Relaxed surfaces of Ni3PdP2 (P-62m)

Miller indices refer to the conventional cell with roughly a = 6.0 Å, c = 6.8 Å. A slab's termination, or an adsorbate's site, needn't be the most stable one. Unless it was free, the lattice is the bulk crystal's, which may come from another functional.

A (11-22) slab (45 Ni, 30 P and 15 Pd atoms), relaxed in r2SCAN with the first 26 atoms held:
90
Lattice="9.1553 0 0 0 10.1854 0 0 0 24.5492" pbc="T T F"
P 6.594 3.395 10.433
P 6.594 6.79 10.433
P 2.274 1.698 10.649
P 2.274 8.488 10.649
Ni 5.692 0 11.647
P 8.067 0 11.667
Ni 1.236 5.093 11.749
P 3.49 5.093 11.667
Ni 3.116 0 12.113
Pd 7.707 5.093 12.098
Ni 5.259 3.785 12.165
Ni 5.259 6.4 12.165
Ni 0.802 1.308 12.266
Ni 0.802 8.878 12.266
Pd 7.303 2.06 12.579
Ni 2.732 3.05 12.571
Ni 2.732 7.135 12.571
Pd 7.303 8.125 12.579
P 4.705 1.698 12.686
P 4.705 8.488 12.686
P 0.385 3.395 12.902
P 0.385 6.79 12.902
P 1.601 0 13.921
Ni 3.804 5.093 13.901
P 6.179 5.093 13.921
Ni 8.503 0 14.002
P 7.273 5.093 7.214
Ni 0.46 0 7.325
P 2.709 0 7.28
Ni 5.159 5.093 7.484
Pd 2.473 5.093 7.686
Ni 7.072 0 7.845
Ni 8.945 3.81 7.815
Ni 8.945 6.376 7.815
Ni 4.478 1.266 7.852
P 8.431 1.722 7.927
P 8.431 8.463 7.927
Ni 4.478 8.919 7.852
Pd 1.886 2.097 8.074
Pd 1.886 8.088 8.074
Ni 6.488 3.071 8.164
P 4.114 3.351 8.186
P 4.114 6.834 8.186
Ni 6.488 7.114 8.164
P 5.466 0 9.345
P 0.85 5.093 9.299
Ni 7.55 5.093 9.495
Ni 3.146 0 9.605
Pd 0.475 0 9.946
Ni 7.238 1.342 9.945
Ni 7.238 8.844 9.945
Ni 2.769 3.747 10.021
Ni 5.008 5.093 9.985
Ni 2.769 6.439 10.021
Ni 4.704 2.037 10.321
Ni 4.704 8.149 10.321
Pd 0.12 3.061 10.37
Pd 0.12 7.124 10.37
Pd 5.753 0 14.326
Ni 1.221 5.093 14.345
Ni 3.345 1.32 14.387
Ni 3.345 8.866 14.387
Ni 8.079 3.802 14.493
Ni 8.079 6.383 14.493
Ni 0.842 1.986 14.757
Pd 5.439 3.05 14.752
Pd 5.439 7.135 14.752
Ni 0.842 8.199 14.757
P 2.842 3.43 15.036
P 2.842 6.755 15.036
P 7.651 1.659 15.184
P 7.651 8.526 15.184
Ni 1.949 0 16.233
P 4.288 0 16.331
Ni 6.589 5.093 16.282
P 8.8 5.093 16.327
Ni 1.34 3.746 16.544
Ni 1.34 6.439 16.544
Ni 8.563 0 16.578
Ni 6.104 1.295 16.657
Pd 3.938 5.093 16.676
Ni 6.104 8.89 16.657
Ni 8.077 2.985 16.893
Ni 8.077 7.201 16.893
Pd 3.563 2.167 16.981
Pd 3.563 8.019 16.981
P 0.853 1.729 17.162
P 0.853 8.457 17.162
P 5.698 3.333 17.323
P 5.698 6.852 17.323

A (0001) slab (18 Ni, 12 P and 6 Pd atoms), relaxed in r2SCAN with the first 18 atoms held:
36
Lattice="5.8805 0 0 -2.9403 5.0927 0 0 0 26.4808" pbc="T T F"
P 0 0 10.649
Ni 3.522 0 10.649
Ni 1.179 2.043 10.649
Ni -1.761 3.05 10.649
P 2.94 1.698 12.235
P 0 3.395 12.235
Ni 1.51 0 12.324
Ni -0.755 1.308 12.324
Ni 2.185 3.785 12.324
P 0 0 14.157
Pd 3.502 0 14.157
Pd 1.189 2.06 14.157
Pd -1.751 3.032 14.157
Ni 1.51 0 15.991
Ni -0.755 1.308 15.991
Ni 2.185 3.785 15.991
P 2.94 1.698 16.079
P 0 3.395 16.079
P 0 0 7.169
Pd 3.556 0 7.277
Pd 1.162 2.013 7.277
Pd -1.778 3.079 7.277
Ni 1.512 0 9.036
Ni -0.756 1.309 9.036
P 2.94 1.698 8.969
P 0 3.395 8.969
Ni 2.184 3.784 9.036
Ni 3.537 0 17.602
Ni 1.172 2.029 17.602
Ni -1.769 3.063 17.602
P 0 0 17.673
Ni 1.573 0 19.149
Ni -0.787 1.363 19.149
Ni 2.154 3.73 19.149
P 2.94 1.698 19.331
P 0 3.395 19.331

A (11-23) slab (54 Ni, 36 P and 18 Pd atoms), relaxed in r2SCAN with the first 44 atoms held:
108
Lattice="10.1854 0 0 5.0927 11.2715 0 0 0 25.589" pbc="T T F"
Ni 2.043 3.446 10.62
Ni 8.143 3.446 10.62
Ni 8.878 6.002 10.727
Ni 11.493 6.002 10.727
P 5.093 8.854 10.801
P 3.395 5.356 11.127
P 6.79 5.356 11.127
Pd 10.185 8.414 11.15
Ni 10.185 11.114 11.345
Pd 7.153 7.923 11.541
Pd 13.218 7.923 11.541
P 5.093 2.068 11.716
Ni 6.4 10.586 11.766
Ni 13.97 10.586 11.766
Ni 10.185 1.612 12.078
Ni 10.185 4.23 12.137
P 8.488 10.05 12.305
P 11.883 10.05 12.305
Ni 3.05 1.145 12.45
Ni 7.135 1.145 12.45
Ni 3.785 3.701 12.557
Ni 6.4 3.701 12.557
P 10.185 6.553 12.631
P 1.698 3.055 12.958
P 8.488 3.055 12.958
Pd 5.093 6.113 12.981
Ni 5.093 8.814 13.176
Pd 8.125 5.622 13.372
Pd 12.246 5.622 13.372
P 5.093 11.038 13.547
Ni 8.878 8.285 13.596
Ni 11.493 8.285 13.596
Ni 10.185 10.583 13.909
Ni 5.093 1.929 13.967
P 6.79 7.75 14.136
P 13.58 7.75 14.136
Ni 7.135 10.115 14.281
Ni 13.235 10.115 14.281
Ni 1.308 1.4 14.388
Ni 8.878 1.4 14.388
P 5.093 4.252 14.462
P 3.395 0.754 14.788
P 6.79 0.754 14.788
Pd 10.185 3.812 14.811
P 10.185 2.475 7.269
Pd 5.093 1.889 7.798
Pd 1.972 1.457 7.994
Pd 8.213 1.457 7.994
Ni 5.093 4.573 7.957
P 5.093 6.708 8.108
Ni 8.905 4.027 8.169
Ni 11.466 4.027 8.169
P 3.356 3.425 8.493
P 6.829 3.425 8.493
Ni 10.185 6.353 8.641
Ni 10.185 8.928 8.613
Ni 3.095 5.77 8.882
Ni 7.091 5.77 8.882
P 10.185 11.127 8.928
P 8.46 7.66 9.006
P 11.911 7.66 9.006
Ni 3.814 8.236 9.026
Ni 6.372 8.236 9.026
Pd 5.093 10.746 9.361
Ni 10.185 2.188 9.644
Pd 8.1 10.255 9.633
Pd 12.271 10.255 9.633
P 10.185 4.436 9.858
Ni 3.749 1.641 9.993
Ni 6.436 1.641 9.993
P 1.7 0.999 10.373
P 8.485 0.999 10.373
Ni 5.093 3.888 10.371
Ni 5.093 6.493 10.402
Ni 10.185 6.472 14.968
Pd 3.058 3.342 15.119
Pd 7.128 3.342 15.119
Ni 3.809 5.993 15.41
Ni 6.376 5.993 15.41
P 10.185 8.745 15.396
Ni 5.093 8.351 15.689
Ni 5.093 10.913 15.868
P 8.506 5.405 15.989
P 11.864 5.405 15.989
Ni 8.183 7.803 15.974
Ni 12.188 7.803 15.974
Ni 8.851 10.314 16.121
Ni 11.52 10.314 16.121
P 10.185 1.879 16.437
Pd 5.093 1.432 16.697
Ni 5.093 4.079 16.838
P 6.803 9.761 16.768
P 13.568 9.761 16.768
Pd 2.15 1.008 16.978
Pd 8.035 1.008 16.978
Ni 8.878 3.546 17.118
Ni 11.493 3.546 17.118
P 5.093 6.204 17.362
Ni 10.185 5.705 17.499
Ni 10.185 8.146 17.483
P 3.341 2.987 17.694
P 6.844 2.987 17.694
Ni 3.725 7.811 17.728
Ni 6.46 7.811 17.728
Ni 3.03 5.332 17.753
Ni 7.156 5.332 17.753
P 8.43 7.11 18.238
P 11.94 7.11 18.238
